Relaxed structures: Ba3Pt7Ga2

Films of Ba3Pt7Ga2 with (100) faces were cut to different thicknesses. Each has the bulk's composition, and bare surfaces. Indices refer to the conventional cell of the ordered crystal (C2/m). The in-plane lattice was held at the bulk's, and all atoms relaxed.

The (100) surface of Ba3Pt7Ga2 (C2/m), 4.6 Å film, relaxed in r2SCAN:
12
Lattice="9.1799 0 0 0 5.7468 0 0 0 16.1683" pbc="T T F"
Ba 5.355 2.873 6.333
Ga 1.031 0 6.5
Pt 8.269 1.543 6.956
Pt 8.269 4.203 6.956
Pt 3.361 0 7.204
Pt 6.366 0 8.084
Ba 1.776 2.873 8.084
Pt 0.19 0 8.964
Pt 4.462 1.543 9.213
Pt 4.462 4.203 9.213
Ga 2.52 0 9.668
Ba 7.376 2.873 9.835

The (100) surface of Ba3Pt7Ga2 (C2/m), 4.6 Å film, relaxed in PBEsol:
12
Lattice="9.1106 0 0 0 5.675 0 0 0 16.1683" pbc="T T F"
Ba 5.3 2.837 6.378
Ga 1.058 0 6.495
Pt 8.2 1.52 6.936
Pt 8.2 4.155 6.936
Pt 3.376 0 7.23
Pt 6.317 0 8.084
Ba 1.762 2.837 8.084
Pt 0.148 0 8.939
Pt 4.434 1.52 9.232
Pt 4.434 4.155 9.232
Ga 2.467 0 9.673
Ba 7.335 2.837 9.791

The (100) surface of Ba3Pt7Ga2 (C2/m), 9.2 Å film, relaxed in r2SCAN:
24
Lattice="9.1799 0 0 0 5.7468 0 0 0 20.7539" pbc="T T F"
Ba 5.328 2.873 6.378
Ga 1.114 0 6.475
Pt 8.296 1.507 6.73
Pt 8.296 4.24 6.73
Pt 3.422 0 7.398
Pt 6.254 0 7.907
Ba 1.773 2.873 7.957
Pt 9.134 0 8.9
Pt 4.455 1.438 9.545
Ba 7.593 2.873 9.461
Pt 4.455 4.309 9.545
Ga 2.331 0 9.703
Ga 2.995 2.873 11.051
Pt 0.872 1.435 11.209
Pt 0.872 4.312 11.209
Ba 6.913 0 11.292
Pt 5.373 2.873 11.854
Ba 3.554 0 12.797
Pt 8.252 2.873 12.847
Pt 1.905 2.873 13.356
Pt 6.21 1.366 14.024
Pt 6.21 4.38 14.024
Ga 4.212 2.873 14.279
Ba 9.179 0 14.376

The (100) surface of Ba3Pt7Ga2 (C2/m), 9.2 Å film, relaxed in PBEsol:
24
Lattice="9.1106 0 0 0 5.675 0 0 0 20.7539" pbc="T T F"
Ga 1.133 0 6.502
Ba 5.279 2.837 6.451
Pt 8.231 1.489 6.758
Pt 8.231 4.186 6.758
Pt 3.435 0 7.421
Pt 6.229 0 7.938
Ba 1.75 2.837 8.006
Pt 9.046 0 8.913
Ba 7.533 2.837 9.471
Pt 4.452 1.425 9.551
Pt 4.452 4.25 9.551
Ga 2.323 0 9.702
Ga 2.964 2.837 11.052
Pt 0.834 1.412 11.203
Pt 0.834 4.263 11.203
Ba 6.864 0 11.283
Pt 5.351 2.837 11.841
Ba 3.537 0 12.748
Pt 8.168 2.837 12.816
Pt 1.851 2.837 13.333
Pt 6.166 1.349 13.996
Pt 6.166 4.326 13.996
Ba 0.008 0 14.303
Ga 4.153 2.837 14.252

The (100) surface of Ba3Pt7Ga2 (C2/m), 13.8 Å film, relaxed in r2SCAN:
36
Lattice="9.1799 0 0 0 5.7468 0 0 0 25.3396" pbc="T T F"
Ba 5.325 2.873 6.355
Ga 1.129 0 6.456
Pt 8.303 1.5 6.699
Pt 8.303 4.246 6.699
Pt 3.453 0 7.367
Pt 6.266 0 7.903
Ba 1.759 2.873 7.931
Pt 9.091 0 8.877
Ba 7.529 2.873 9.425
Ga 2.334 0 9.62
Pt 4.476 1.432 9.553
Pt 4.476 4.315 9.553
Ga 3.025 2.873 11.047
Pt 0.885 1.462 11.084
Pt 0.885 4.285 11.084
Ba 6.9 0 11.354
Pt 5.331 2.873 12.008
Ba 3.551 0 12.67
Pt 8.141 2.873 12.67
Pt 1.771 2.873 13.332
Ba 0.202 0 13.986
Pt 6.217 1.462 14.255
Ga 4.077 2.873 14.293
Pt 6.217 4.285 14.255
Ga 4.768 0 15.719
Pt 2.627 1.432 15.787
Pt 2.627 4.315 15.787
Ba 8.753 2.873 15.915
Pt 7.191 0 16.463
Pt 0.837 0 17.437
Ba 5.343 2.873 17.408
Pt 3.649 0 17.973
Pt 7.979 1.5 18.641
Pt 7.979 4.246 18.641
Ga 5.973 0 18.883
Ba 1.777 2.873 18.984

The (100) surface of Ba3Pt7Ga2 (C2/m), 13.8 Å film, relaxed in PBEsol:
36
Lattice="9.1106 0 0 0 5.675 0 0 0 25.3396" pbc="T T F"
Ga 1.157 0 6.509
Ba 5.282 2.837 6.462
Pt 8.245 1.483 6.754
Pt 8.245 4.192 6.754
Pt 3.475 0 7.42
Pt 6.244 0 7.956
Ba 1.744 2.837 8.006
Pt 9.017 0 8.914
Ba 7.484 2.837 9.461
Pt 4.482 1.419 9.592
Pt 4.482 4.256 9.592
Ga 2.337 0 9.652
Pt 0.855 1.437 11.11
Ga 2.991 2.837 11.075
Pt 0.855 4.238 11.11
Ba 6.857 0 11.368
Pt 5.315 2.837 11.996
Ba 3.524 0 12.67
Pt 8.08 2.837 12.67
Pt 1.734 2.837 13.343
Ba 0.191 0 13.972
Pt 6.193 1.437 14.229
Pt 6.193 4.238 14.229
Ga 4.057 2.837 14.265
Ga 4.712 0 15.688
Pt 2.567 1.419 15.747
Pt 2.567 4.256 15.747
Ba 8.675 2.837 15.879
Pt 7.142 0 16.426
Ba 5.304 2.837 17.333
Pt 0.804 0 17.383
Pt 3.574 0 17.92
Pt 7.914 1.483 18.586
Pt 7.914 4.192 18.586
Ga 5.891 0 18.831
Ba 1.767 2.837 18.877
